Relaxed structures: Gd3SnO

In Gd3SnO, every O atom was replaced by C, N or S. Each began in the structure of Gd3SnO, and the atoms and the lattice relaxed within its symmetry.

Gd3SnO (Pm-3m), spin-polarized, relaxed in PBEsol (VASP):
{"group": "Pm-3m", "cell": {"a": 4.763}, "sites": [["Gd", "3c", 0, 0.5, 0.5], ["O", "1b", 0.5, 0.5, 0.5], ["Sn", "1a", 0, 0, 0]]}

Gd3SnC (Pm-3m), spin-polarized, relaxed in PBEsol (VASP):
{"group": "Pm-3m", "cell": {"a": 4.879}, "sites": [["C", "1b", 0.5, 0.5, 0.5], ["Gd", "3c", 0, 0.5, 0.5], ["Sn", "1a", 0, 0, 0]]}

Gd3SnC (Pm-3m), held on the lattice of Gd3SnO, spin-polarized, relaxed in PBEsol (VASP):
{"group": "Pm-3m", "cell": {"a": 4.763}, "sites": [["C", "1b", 0.5, 0.5, 0.5], ["Gd", "3c", 0, 0.5, 0.5], ["Sn", "1a", 0, 0, 0]]}
